Relaxed point defects in AcIrSe3 (Pnma)

Each is one defect in a periodic cell, named by the atoms that it adds and removes. Nearby atoms may have rearranged, and its site needn't be the most stable one. Unless it was free, the lattice is the bulk crystal's, which may come from another functional.

One Se vacancy (Ac16Ir16Se47, charge +2), relaxed in r2SCAN+rVV10:
79
Lattice="8.3271 -8.0769 0 8.3271 8.0769 0 0 0 13.8506" pbc="T T T"
Se 11.145 -5.057 0.032
Se 2.819 -1 0.037
Se 11.154 -1.011 0.027
Se 11.153 3.029 0.025
Ir 9.743 -3.029 0.682
Ir 1.405 1.008 0.711
Ir 9.743 1.007 0.681
Ir 9.742 5.045 0.682
Se 8.308 -5.042 1.33
Se 8.318 -1.01 1.328
Se 8.315 3.029 1.324
Se 8.307 7.062 1.325
Ac 5.08 -1.009 2.337
Ac 13.407 -1.004 2.337
Ac 5.083 3.015 2.333
Ac 13.403 3.006 2.339
Se 10.998 -3.018 2.896
Se 2.66 1.013 2.948
Se 10.998 1.011 2.893
Se 10.993 5.041 2.895
Se 6.817 1.006 4.046
Se 6.833 5.042 4.05
Se 6.825 -3.03 4.051
Se 15.212 1.006 4.051
Ac 9.226 -4.99 4.513
Ac 9.226 -0.982 4.549
Ac 9.228 7.02 4.525
Ac 9.227 3.007 4.553
Se 4.176 -1.044 5.595
Se 12.54 -0.984 5.572
Se 12.538 2.997 5.574
Se 4.18 3.053 5.59
Ir 5.612 -3.07 6.292
Ir 5.563 1.004 6.266
Ir 13.959 1.007 6.266
Ir 5.612 5.081 6.287
Se 7.08 -5.104 6.941
Se 9.663 -3.008 6.924
Se 6.989 -1.013 6.931
Se 15.41 -0.961 6.943
Se 9.638 1.01 6.934
Se 6.987 3.021 6.933
Se 9.663 5.028 6.93
Ir 11.094 -4.957 7.617
Ir 2.766 -1.103 7.625
Ir 11.075 -0.982 7.583
Ir 11.073 2.999 7.586
Se 4.122 -3.092 8.222
Se 12.443 -2.969 8.213
Se 3.983 1.007 8.166
Se 12.483 1.01 8.258
Ac 7.394 -7.078 9.342
Ac 7.462 -3.02 9.305
Ac 7.43 0.997 9.297
Ac 7.46 5.023 9.304
Se 9.832 -5.073 9.774
Se 1.499 -0.987 9.779
Se 9.847 -1.009 9.808
Se 9.846 3.026 9.811
Se 5.634 -5.037 10.914
Se 5.637 -1.019 10.92
Se 13.962 -1.027 10.913
Se 5.633 3.029 10.917
Ac 3.232 -3.009 11.53
Ac 11.561 -3.034 11.53
Ac 3.262 1.009 11.515
Ac 11.566 1.009 11.516
Se 8.331 -7.067 12.51
Se 8.319 -3.028 12.502
Se 8.317 1.004 12.499
Se 8.32 5.038 12.497
Ir 6.892 -5.041 13.141
Ir 15.223 -1.02 13.139
Ir 6.89 3.023 13.148
Ir 6.892 -1.012 13.152
Se 5.491 -3.032 13.826
Se 5.493 1.005 13.823
Se 13.822 1.006 13.812
Se 5.495 5.045 13.822

One Se vacancy (Ac16Ir16Se47, charge -2), loosely relaxed in r2SCAN+rVV10:
79
Lattice="8.3271 -8.0769 0 8.3271 8.0769 0 0 0 13.8506" pbc="T T T"
Se 13.821 1.005 0.026
Ir 9.76 1.009 0.647
Ir 9.763 -3.026 0.668
Ir 1.445 1.009 0.692
Ir 9.763 5.043 0.669
Se 8.342 -1.007 1.328
Se 8.341 3.025 1.327
Se 8.377 -5.039 1.405
Se 8.376 7.06 1.41
Ac 5.056 -1.015 2.371
Ac 13.421 -1.018 2.367
Ac 5.056 3.017 2.374
Ac 13.424 3.018 2.368
Se 10.987 -3.029 2.896
Se 2.679 1.012 2.932
Se 10.995 1.008 2.872
Se 10.99 5.044 2.895
Se 6.845 -3.038 4.024
Se 6.821 1.002 4.034
Se 15.226 1.003 4.032
Se 6.845 5.045 4.023
Ac 9.217 -1.007 4.58
Ac 9.219 3.025 4.579
Ac 9.323 -5.057 4.749
Ac 9.325 7.073 4.742
Se 4.145 -1.055 5.592
Se 12.507 -0.99 5.582
Se 12.505 3.002 5.584
Se 4.143 3.066 5.595
Ir 5.588 -3.051 6.242
Ir 13.944 1.006 6.232
Ir 5.59 5.065 6.241
Ir 5.521 1.006 6.255
Se 7.047 -5.089 6.904
Se 6.947 -1.009 6.907
Se 15.38 -0.973 6.898
Se 9.634 1.008 6.924
Se 6.947 3.02 6.907
Se 9.684 4.951 6.946
Se 9.69 -2.932 6.951
Ir 10.859 -5.088 7.412
Ir 2.544 -0.979 7.416
Ir 11.094 -0.942 7.627
Ir 11.09 2.963 7.628
Se 3.818 1.008 8.086
Se 12.532 1.011 8.284
Se 4.326 -3.296 8.383
Se 12.67 -2.745 8.386
Ac 7.471 -7.077 9.241
Ac 7.39 -3.065 9.243
Ac 7.374 0.998 9.223
Ac 7.386 5.075 9.242
Se 9.79 -5.07 9.706
Se 1.464 -0.99 9.707
Se 9.803 -0.977 9.83
Se 9.796 2.999 9.829
Se 5.641 -0.998 10.936
Se 5.643 3.01 10.933
Se 5.712 -5.069 11.02
Se 14.038 -0.991 11.024
Ac 3.25 -3.02 11.409
Ac 11.581 -3.032 11.41
Ac 3.214 1.017 11.441
Ac 11.607 1.021 11.491
Se 8.323 -7.072 12.544
Se 8.314 -3.047 12.505
Se 8.302 1.005 12.483
Se 8.313 5.059 12.507
Ir 6.913 -5.063 13.23
Ir 6.891 -1.012 13.165
Ir 15.239 -1.002 13.233
Ir 6.89 3.024 13.162
Se 11.166 -5.041 13.835
Se 5.478 -3.037 13.835
Se 2.836 -1.016 13.832
Se 11.178 -1.015 13.837
Se 5.476 1.005 13.826
Se 11.178 3.036 13.84
Se 5.476 5.043 13.835

One Se vacancy (Ac16Ir16Se47, charge -1, atomic moments summing to 0.9 μB), loosely relaxed in r2SCAN+rVV10:
79
Lattice="8.3271 -8.0769 0 8.3271 8.0769 0 0 0 13.8506" pbc="T T T"
Se 11.174 -1.011 0.001
Se 13.82 1.006 0.006
Se 11.174 3.035 0.001
Ir 9.76 -3.027 0.671
Ir 1.439 1.01 0.69
Ir 9.76 1.01 0.66
Ir 9.759 5.046 0.671
Se 8.34 -1.007 1.331
Se 8.338 3.027 1.329
Se 8.357 -5.041 1.377
Se 8.354 7.065 1.373
Ac 5.071 -1.022 2.364
Ac 13.422 -1.015 2.362
Ac 5.071 3.025 2.365
Ac 13.423 3.017 2.365
Se 10.991 -3.031 2.896
Se 2.679 1.01 2.926
Se 11.003 1.009 2.88
Se 10.989 5.049 2.895
Se 6.857 -3.046 4.028
Se 6.827 1.004 4.031
Se 15.222 1.003 4.043
Se 6.86 5.055 4.025
Ac 9.228 -1.002 4.574
Ac 9.23 3.024 4.576
Ac 9.307 -5.051 4.693
Ac 9.311 7.069 4.7
Se 4.154 -1.039 5.586
Se 12.509 -0.998 5.578
Se 4.153 3.047 5.582
Se 12.509 3.007 5.58
Ir 5.593 -3.047 6.238
Ir 5.541 1.006 6.25
Ir 13.94 1.005 6.24
Ir 5.594 5.057 6.233
Se 7.045 -5.089 6.914
Se 9.658 -2.965 6.944
Se 6.963 -1.009 6.904
Se 15.373 -0.978 6.915
Se 9.646 1.008 6.932
Se 6.964 3.018 6.901
Se 9.659 4.981 6.946
Ir 10.963 -5.066 7.508
Ir 2.633 -0.991 7.506
Ir 11.079 -0.978 7.613
Ir 11.08 2.993 7.615
Se 3.924 1.008 8.149
Se 4.219 -3.145 8.306
Se 12.549 -2.917 8.301
Se 12.512 1.007 8.277
Ac 7.38 1.003 9.238
Ac 7.469 -7.073 9.257
Ac 7.393 -3.049 9.257
Ac 7.388 5.048 9.259
Se 1.464 -0.991 9.746
Se 9.797 -5.066 9.75
Se 9.806 -0.992 9.82
Se 9.807 3.012 9.821
Se 5.642 -1.004 10.941
Se 5.638 3.015 10.942
Se 5.683 -5.066 10.98
Se 14.01 -0.992 10.978
Ac 3.246 -3.019 11.447
Ac 11.575 -3.023 11.452
Ac 3.227 1.011 11.463
Ac 11.589 1.015 11.491
Se 8.321 -7.069 12.53
Se 8.313 -3.04 12.504
Se 8.307 1.005 12.493
Se 8.314 5.052 12.503
Ir 6.904 -5.056 13.2
Ir 6.891 -1.012 13.166
Ir 15.231 -1.006 13.196
Ir 6.89 3.025 13.164
Se 11.165 -5.044 13.848
Se 5.481 -3.036 13.834
Se 2.837 -1.012 13.848
Se 5.48 1.006 13.832
Se 5.482 5.045 13.833

One Ac vacancy (Ac15Ir16Se48, charge -3), relaxed in r2SCAN+rVV10:
79
Lattice="8.3271 -8.0769 0 8.3271 8.0769 0 0 0 13.8506" pbc="T T T"
Se 11.144 -5.112 0.018
Se 2.817 -0.937 0.01
Ir 9.771 -3.059 0.714
Ir 1.39 1.011 0.733
Ir 9.789 1.009 0.676
Ir 9.773 5.079 0.71
Se 8.318 -5.041 1.372
Se 8.358 -1.003 1.366
Se 8.358 3.023 1.365
Se 8.32 7.063 1.369
Ac 5.072 -0.979 2.286
Ac 13.409 -1.035 2.318
Ac 5.073 2.986 2.287
Ac 13.407 3.041 2.32
Se 11.02 -3.035 2.92
Se 2.662 1.013 2.936
Se 11.029 1.012 2.898
Se 11.021 5.062 2.917
Se 6.821 -3.019 4.023
Se 6.844 1.01 4.017
Se 15.151 1.008 4.02
Se 6.823 5.037 4.023
Ac 9.233 -5.029 4.568
Ac 9.225 -1.003 4.556
Ac 9.227 3.04 4.555
Ac 9.233 7.065 4.568
Se 4.183 -1.004 5.562
Se 12.5 -1.012 5.562
Se 4.184 3.022 5.56
Se 12.499 3.03 5.562
Ir 5.589 -3.025 6.243
Ir 13.912 1.009 6.236
Ir 5.59 5.044 6.243
Ir 5.58 1.01 6.252
Se 6.993 -5.059 6.914
Se 9.646 -3.019 6.914
Se 6.996 -1.011 6.916
Se 15.319 -1.002 6.917
Se 1.315 1.014 6.92
Se 9.645 1.013 6.934
Se 6.998 3.026 6.915
Se 9.646 5.046 6.915
Ir 11.047 -5.054 7.574
Ir 2.718 -0.999 7.574
Ir 11.062 -1.009 7.591
Ir 11.061 3.034 7.591
Se 4.144 -3.017 8.26
Se 12.472 -3.034 8.257
Se 4.152 1.012 8.274
Se 12.48 1.013 8.263
Ac 7.461 -7.072 9.339
Ac 7.455 -3.054 9.296
Ac 7.388 1.003 9.31
Ac 7.448 5.054 9.295
Se 9.8 -5.096 9.789
Se 1.467 -0.965 9.785
Se 9.862 -1.032 9.832
Se 9.861 3.052 9.832
Se 5.741 -1.011 10.934
Se 5.736 3.016 10.936
Se 5.634 -5.036 10.966
Se 13.961 -1.029 10.966
Ac 11.585 -3.266 11.486
Ac 3.258 -2.783 11.487
Ac 11.58 1.015 11.506
Se 8.329 -7.07 12.533
Se 8.349 -3.055 12.529
Se 8.341 1.006 12.524
Se 8.348 5.066 12.527
Ir 6.892 -5.062 13.184
Ir 6.929 -1.01 13.173
Ir 15.22 -1.002 13.183
Ir 6.928 3.022 13.172
Se 5.495 -3.012 13.825
Se 11.175 -1.049 13.837
Se 5.469 1.006 13.77
Se 13.813 1.006 13.834
Se 11.175 3.071 13.837
Se 5.495 5.023 13.825

One Ac vacancy (Ac15Ir16Se48, charge -2, atomic moments summing to 0.8 μB), relaxed in r2SCAN+rVV10:
79
Lattice="8.3271 -8.0769 0 8.3271 8.0769 0 0 0 13.8506" pbc="T T T"
Ir 9.779 -3.063 0.711
Ir 1.392 1.008 0.732
Ir 9.789 1.007 0.665
Ir 9.779 5.077 0.709
Se 8.363 -1.007 1.346
Se 8.363 3.026 1.348
Se 8.322 -5.039 1.371
Se 8.323 7.059 1.371
Ac 5.048 -0.995 2.32
Ac 13.404 -1.026 2.327
Ac 5.051 3.001 2.323
Ac 13.399 3.033 2.327
Se 11.006 -3.03 2.926
Se 2.657 1.014 2.936
Se 11.021 1.013 2.888
Se 11.007 5.058 2.923
Se 6.826 -3.017 4.016
Se 6.833 1.006 4.004
Se 15.144 1.009 4.015
Se 6.827 5.034 4.019
Ac 9.222 -5.045 4.577
Ac 9.226 -0.985 4.561
Ac 9.228 3.025 4.562
Ac 9.222 7.083 4.578
Se 4.179 -1.004 5.569
Se 12.496 -1.011 5.563
Se 4.177 3.023 5.571
Se 12.497 3.03 5.562
Ir 5.591 -3.026 6.235
Ir 5.579 1.01 6.246
Ir 13.909 1.008 6.233
Ir 5.588 5.044 6.238
Se 6.988 -5.062 6.91
Se 9.654 -3.015 6.911
Se 6.997 -1.014 6.908
Se 15.313 -1.002 6.913
Se 1.316 1.018 6.934
Se 9.652 1.015 6.938
Se 6.997 3.026 6.909
Se 9.654 5.049 6.913
Ir 11.045 -5.045 7.589
Ir 2.719 -0.998 7.588
Ir 11.063 -1.006 7.594
Ir 11.064 3.036 7.593
Se 4.152 -3.018 8.254
Se 12.476 -3.03 8.256
Se 4.155 1.014 8.27
Se 12.482 1.015 8.261
Ac 7.454 -7.075 9.332
Ac 7.467 -3.058 9.285
Ac 7.408 1.003 9.296
Ac 7.462 5.057 9.285
Se 9.805 -5.103 9.803
Se 1.473 -0.953 9.797
Se 9.864 -1.035 9.836
Se 9.865 3.056 9.834
Se 5.752 -1.017 10.92
Se 5.746 3.022 10.926
Se 5.644 -5.035 10.965
Se 13.97 -1.032 10.967
Ac 11.598 -3.254 11.469
Ac 3.265 -2.795 11.469
Ac 11.592 1.013 11.495
Se 8.317 -7.075 12.543
Se 8.341 -3.055 12.539
Se 8.342 1.005 12.51
Se 8.341 5.061 12.537
Ir 6.887 -5.059 13.188
Ir 6.913 -1.001 13.165
Ir 15.214 -1.006 13.19
Ir 6.914 3.014 13.169
Se 11.135 -5.133 13.845
Se 5.491 -2.997 13.831
Se 11.182 -1.058 13.833
Se 2.805 -0.927 13.841
Se 5.516 1.008 13.827
Se 13.808 1.006 13.836
Se 11.18 3.075 13.831
Se 5.493 5.01 13.836

One Ir vacancy (Ac16Ir15Se48, charge -3), loosely relaxed in r2SCAN+rVV10:
79
Lattice="8.3271 -8.0769 0 8.3271 8.0769 0 0 0 13.8506" pbc="T T T"
Se 11.191 -0.983 0.003
Se 11.19 3.005 0.004
Ir 9.735 -2.949 0.698
Ir 9.757 1.011 0.683
Ir 9.735 4.971 0.7
Se 8.313 -0.971 1.346
Se 8.312 2.993 1.349
Se 8.221 -4.827 1.437
Se 8.222 6.853 1.435
Ac 4.987 -1.009 2.304
Ac 13.496 -1.044 2.295
Ac 4.982 3.015 2.304
Ac 13.497 3.05 2.297
Se 11.012 -2.975 2.903
Se 11.026 1.013 2.898
Se 11.014 4.999 2.904
Se 2.754 1.009 3.032
Se 6.813 1.006 4.024
Se 15.154 1.007 4.041
Se 6.795 -3.008 4.087
Se 6.795 5.026 4.088
Ac 9.253 -5.061 4.481
Ac 9.225 -1 4.549
Ac 9.225 3.034 4.548
Ac 9.252 7.095 4.481
Se 4.206 -1.035 5.581
Se 12.518 -1.023 5.59
Se 4.206 3.047 5.581
Se 12.521 3.032 5.589
Ir 5.608 -3.022 6.3
Ir 5.598 1.007 6.263
Ir 13.927 1.005 6.262
Ir 5.607 5.035 6.299
Se 7.033 -5.068 6.92
Se 9.651 -3.031 6.906
Se 7.013 -1.006 6.932
Se 15.36 -1.003 6.924
Se 1.31 1.01 6.919
Se 9.648 1.013 6.918
Se 7.014 3.016 6.925
Se 9.654 5.052 6.904
Ir 11.06 -5.049 7.577
Ir 2.732 -1.007 7.577
Ir 11.054 -1.008 7.594
Ir 11.058 3.028 7.592
Se 4.129 -3.029 8.304
Se 12.453 -3.025 8.305
Se 4.135 1.01 8.274
Se 12.473 1.009 8.275
Ac 7.457 -7.059 9.34
Ac 7.421 -3.056 9.273
Ac 7.399 1.013 9.292
Ac 7.424 5.035 9.272
Se 9.844 -5.038 9.803
Se 1.51 -1.02 9.804
Se 9.809 -0.999 9.815
Se 9.818 3.017 9.814
Se 5.669 -5.044 10.946
Se 5.647 -0.996 10.932
Se 14.001 -1.024 10.936
Se 5.643 3.005 10.937
Ac 3.273 -3.021 11.523
Ac 11.603 -3.034 11.521
Ac 11.616 1.014 11.493
Ac 3.105 1.015 11.698
Se 8.346 -7.069 12.375
Se 8.337 -3.006 12.504
Se 8.329 1.01 12.498
Se 8.337 5.019 12.507
Ir 6.9 -1.007 13.147
Ir 6.949 -5.04 13.156
Ir 15.276 -1.02 13.151
Ir 6.898 3.024 13.151
Se 11.138 -4.943 13.825
Se 5.511 -3.048 13.78
Se 2.81 -1.109 13.824
Se 5.488 1.005 13.828
Se 13.893 1.007 13.809
Se 5.51 5.065 13.781

One Ir vacancy (Ac16Ir15Se48, charge -2, atomic moments summing to 0.7 μB), loosely relaxed in r2SCAN+rVV10:
79
Lattice="8.3271 -8.0769 0 8.3271 8.0769 0 0 0 13.8506" pbc="T T T"
Se 11.202 -0.982 0.002
Se 11.2 3.004 -0.001
Ir 9.739 -2.942 0.697
Ir 9.764 1.011 0.672
Ir 9.74 4.963 0.695
Se 8.322 -0.963 1.342
Se 8.321 2.988 1.342
Se 8.242 -4.815 1.412
Se 8.249 6.846 1.416
Ac 4.974 -0.994 2.314
Ac 13.467 -1.033 2.32
Ac 4.97 2.998 2.31
Ac 13.461 3.039 2.325
Se 11.005 -2.98 2.906
Se 11.016 1.012 2.894
Se 11.004 5.002 2.905
Se 2.7 1.009 3.012
Se 6.805 1.006 4.021
Se 15.159 1.008 4.032
Se 6.797 -3.004 4.062
Se 6.794 5.019 4.063
Ac 9.252 -5.061 4.517
Ac 9.248 7.092 4.513
Ac 9.22 -1 4.557
Ac 9.217 3.032 4.556
Se 4.198 -1.029 5.579
Se 12.514 -1.019 5.584
Se 4.197 3.044 5.58
Se 12.516 3.029 5.584
Ir 5.604 -3.024 6.281
Ir 5.591 1.008 6.259
Ir 13.926 1.005 6.254
Ir 5.603 5.038 6.284
Se 7.023 -5.065 6.92
Se 9.653 -3.027 6.916
Se 7.006 -1.007 6.922
Se 15.35 -1.005 6.918
Se 1.312 1.008 6.937
Se 9.652 1.012 6.924
Se 7.007 3.019 6.922
Se 9.658 5.048 6.914
Ir 11.061 -5.049 7.584
Ir 2.736 -1.008 7.582
Ir 11.059 -1.009 7.596
Ir 11.062 3.026 7.595
Se 4.141 -3.032 8.292
Se 12.463 -3.024 8.295
Se 4.139 1.011 8.277
Se 12.481 1.009 8.271
Ac 7.443 -7.068 9.331
Ac 7.423 -3.042 9.27
Ac 7.406 1.005 9.286
Ac 7.427 5.043 9.269
Se 9.838 -5.041 9.809
Se 1.509 -1.015 9.809
Se 9.815 -0.998 9.815
Se 9.823 3.018 9.816
Se 5.654 -1 10.937
Se 5.647 3.01 10.938
Se 5.675 -5.038 10.961
Se 14.011 -1.028 10.958
Ac 3.271 -3.015 11.514
Ac 11.603 -3.025 11.511
Ac 11.619 1.007 11.491
Ac 3.15 1.007 11.65
Se 8.341 -7.073 12.397
Se 8.342 -3.003 12.502
Se 8.326 1.009 12.494
Se 8.34 5.014 12.503
Ir 6.978 -5.056 13.172
Ir 6.902 -1.005 13.153
Ir 15.305 -1.008 13.171
Ir 6.898 3.022 13.154
Se 11.116 -4.964 13.81
Se 5.51 -3.04 13.794
Se 2.787 -1.088 13.818
Se 5.491 1.005 13.826
Se 13.903 1.007 13.833
Se 5.51 5.059 13.793

One interstitial Se atom (Ac16Ir16Se49, charge -2), loosely relaxed in r2SCAN+rVV10:
81
Lattice="8.3271 -8.0769 0 8.3271 8.0769 0 0 0 13.8506" pbc="T T T"
Se 11.023 -5.003 0.082
Ir 9.911 1.146 0.543
Ir 1.497 0.795 0.614
Ir 9.838 5.031 0.64
Ir 9.879 -2.729 0.74
Se 8.511 -0.692 1.245
Se 8.424 3.049 1.297
Se 8.399 6.951 1.288
Se 8.06 -5.915 1.456
Se 8.037 -3.245 2.253
Ac 5.229 -1.089 2.303
Ac 13.512 -0.955 2.308
Ac 5.063 3.012 2.316
Ac 13.508 3.027 2.295
Se 11.048 1.038 2.839
Se 11.22 -2.919 2.929
Se 2.725 0.928 2.867
Se 11.049 5.044 2.882
Se 6.857 5.036 4.02
Se 6.807 1.015 4.058
Se 15.102 1.015 4.185
Ac 9.198 -5.002 4.443
Se 6.521 -3.008 4.422
Ac 9.141 -1.097 4.443
Ac 9.277 3.016 4.563
Ac 9.267 7.074 4.579
Se 12.493 -0.98 5.588
Se 4.151 3.017 5.561
Se 4.112 -1.035 5.687
Se 12.453 3.032 5.699
Ir 5.575 5.051 6.232
Ir 5.55 1 6.282
Ir 13.894 1.007 6.355
Ir 5.469 -3.027 6.534
Se 9.622 -3.029 6.892
Se 15.312 -1.019 6.919
Se 1.292 1.049 6.9
Se 9.605 0.963 6.89
Se 6.975 3.024 6.898
Se 9.596 5.053 6.947
Se 6.977 -5.033 7.001
Se 6.955 -1.009 6.991
Ir 11.038 -5.037 7.586
Ir 11.027 -1.022 7.589
Ir 2.644 -0.989 7.666
Ir 10.959 3.011 7.658
Se 12.457 -3.026 8.25
Se 4.099 1.027 8.3
Se 12.394 1.002 8.327
Se 3.971 -3.032 8.459
Ac 7.435 -7.07 9.272
Ac 7.466 -3.019 9.321
Ac 7.41 1.021 9.274
Ac 7.383 5.048 9.275
Se 9.846 -5.043 9.825
Se 9.818 -1.005 9.825
Se 1.436 -0.981 9.892
Se 9.722 3.052 9.865
Se 5.742 -5.017 10.931
Se 13.983 -1.022 10.917
Se 5.691 -0.988 10.955
Se 5.638 3.038 10.96
Ac 11.608 1.076 11.406
Ac 3.288 -3.008 11.469
Ac 11.567 -3.01 11.55
Ac 3.26 1.037 11.584
Se 8.373 1.067 12.43
Se 8.361 -7.151 12.452
Se 8.361 5.03 12.473
Se 8.419 -3.037 12.619
Ir 15.251 -1.052 13.13
Ir 6.979 -5.135 13.183
Ir 6.981 -0.974 13.167
Ir 6.94 3.04 13.155
Se 5.569 -3.048 13.737
Se 13.808 0.989 13.688
Se 3.018 -1.1 13.835
Se 11.364 -0.878 13.752
Se 5.552 1.02 13.837
Se 11.352 3.121 13.788
Se 5.521 5.032 13.83

One interstitial Se atom (Ac16Ir16Se49, charge -1, atomic moments summing to 0.8 μB), loosely relaxed in r2SCAN+rVV10:
81
Lattice="8.3271 -8.0769 0 8.3271 8.0769 0 0 0 13.8506" pbc="T T T"
Se 2.948 -1.074 -0.001
Se 11.064 -5.031 0.065
Ir 1.439 0.864 0.607
Ir 9.825 1.096 0.645
Ir 9.901 -2.811 0.702
Ir 9.802 5.017 0.654
Se 7.879 -5.899 1.223
Se 8.431 -0.848 1.334
Se 8.371 3.044 1.34
Se 8.362 6.958 1.294
Se 8.273 -3.791 2.103
Ac 5.125 -1.019 2.328
Ac 13.501 -0.952 2.307
Ac 5.063 3.026 2.332
Ac 13.384 3.036 2.332
Se 11.193 -2.887 2.939
Se 2.64 1.008 2.868
Se 11.027 1.041 2.896
Se 11.016 5.068 2.896
Se 6.84 5.064 4.031
Se 6.827 1.026 4.054
Se 15.159 1.067 4.13
Se 6.675 -2.979 4.297
Ac 9.237 -1 4.586
Ac 9.245 3.06 4.579
Ac 9.25 7.09 4.594
Ac 9.305 -4.99 4.714
Se 4.158 -1 5.64
Se 12.516 -0.963 5.594
Se 4.182 3.038 5.593
Se 12.499 3.069 5.649
Ir 5.586 1.019 6.283
Ir 13.929 1.042 6.312
Ir 5.594 5.073 6.254
Ir 5.541 -2.988 6.426
Se 15.33 -0.992 6.921
Se 9.636 1.016 6.934
Se 6.999 3.043 6.917
Se 9.631 5.072 6.95
Se 6.998 -5.003 6.989
Se 9.658 -2.987 6.988
Se 6.995 -0.988 6.981
Se 1.328 1.032 6.966
Ir 11.072 -5.025 7.628
Ir 2.698 -0.991 7.642
Ir 11.065 -0.983 7.614
Ir 11.018 3.044 7.632
Se 12.489 -3.002 8.282
Se 4.146 1.022 8.308
Se 12.45 1.031 8.297
Se 4.052 -3.006 8.401
Ac 7.42 -7.051 9.278
Ac 7.451 -3.014 9.346
Ac 7.403 1.033 9.3
Ac 7.401 5.06 9.276
Se 9.848 -5.038 9.843
Se 9.823 -0.995 9.83
Se 9.757 3.059 9.829
Se 1.475 -0.983 9.853
Se 5.634 -5.004 10.823
Se 13.97 -1.022 10.907
Se 5.685 -0.996 10.984
Se 5.653 3.043 10.967
Ac 11.569 1.061 11.391
Ac 3.26 -3.014 11.473
Ac 11.571 -3.014 11.546
Ac 3.274 1.037 11.554
Se 8.352 -7.198 12.372
Se 8.356 1.03 12.491
Se 8.351 5.005 12.48
Se 8.393 -3.056 12.572
Ir 6.901 -5.17 13.022
Ir 15.235 -1.075 13.111
Ir 6.951 -1.013 13.192
Ir 6.923 3.022 13.173
Se 13.758 0.955 13.653
Se 5.526 -3.072 13.769
Se 11.302 -0.878 13.784
Se 5.528 1.003 13.848
Se 11.247 3.058 13.822
Se 5.503 5.027 13.831

One interstitial Ac atom (Ac17Ir16Se48, charge +3), loosely relaxed in r2SCAN+rVV10:
81
Lattice="8.3271 -8.0769 0 8.3271 8.0769 0 0 0 13.8506" pbc="T T T"
Se 5.614 -3.033 0.028
Se 5.358 5.035 0.055
Ir 10.95 -3.064 0.233
Ir 9.763 5.042 0.611
Ir 1.422 0.804 0.68
Ir 9.746 1.2 0.681
Se 8.301 3.153 1.35
Se 8.3 6.927 1.357
Ac 8.352 -3.016 1.542
Se 7.956 -5.889 1.559
Se 7.938 -0.16 1.562
Ac 4.919 -0.976 2.406
Ac 13.384 -0.985 2.378
Ac 5.08 2.98 2.377
Ac 13.25 2.97 2.406
Se 2.623 1.006 2.937
Se 10.939 1.015 2.933
Se 10.935 5.047 2.885
Se 11.071 -3.03 2.98
Se 6.797 5.046 4.008
Se 6.797 -3.035 4.104
Se 6.766 0.993 4.153
Se 15.086 1.017 4.155
Ac 9.177 3.051 4.608
Ac 9.172 7.057 4.602
Ac 9.274 -5.105 4.762
Ac 9.274 -0.944 4.767
Se 4.163 -1.013 5.629
Se 12.497 -0.984 5.614
Se 4.168 2.997 5.615
Se 12.49 3.024 5.632
Ir 5.579 5.041 6.215
Ir 5.582 -3.034 6.286
Ir 5.585 1.007 6.314
Ir 13.911 0.999 6.319
Se 15.306 -1.028 6.921
Se 6.981 3.032 6.916
Se 6.976 -5.05 6.967
Se 9.683 -3.028 7
Se 6.977 -1.028 6.967
Se 1.34 0.976 7
Se 9.666 1.051 7.004
Se 9.657 5.053 6.952
Ir 11.065 -5.065 7.649
Ir 11.066 -0.992 7.646
Ir 2.732 -1.026 7.65
Ir 11.061 3.049 7.655
Se 12.521 -3.026 8.224
Se 4.163 -3.028 8.292
Se 4.149 0.987 8.312
Se 12.473 1.031 8.319
Ac 7.425 -7.085 9.267
Ac 7.488 -3.045 9.307
Ac 7.425 1.013 9.269
Ac 7.42 5.031 9.261
Se 1.462 -1.068 9.85
Se 9.806 -0.97 9.85
Se 9.819 -5.097 9.857
Se 9.795 3.078 9.859
Se 14.015 -0.994 10.938
Se 5.672 2.999 10.936
Se 5.793 -5.015 10.988
Se 5.803 -1.067 10.982
Ac 11.684 -3.016 11.221
Ac 3.32 0.916 11.324
Ac 11.638 1.077 11.339
Ac 3.342 -3.03 11.425
Se 8.3 -7.209 12.529
Se 8.684 -3.069 12.543
Se 8.301 1.128 12.518
Se 8.213 5.037 12.516
Ir 7.009 -5.147 13.227
Ir 15.13 -1.03 13.204
Ir 6.999 -0.915 13.226
Ir 6.802 3.03 13.197
Se 5.422 0.957 13.743
Se 2.863 -1.081 13.779
Se 11.168 -0.68 13.761
Se 13.757 1.048 13.756
Se 2.862 2.657 13.76
Se 11.19 3.079 13.779
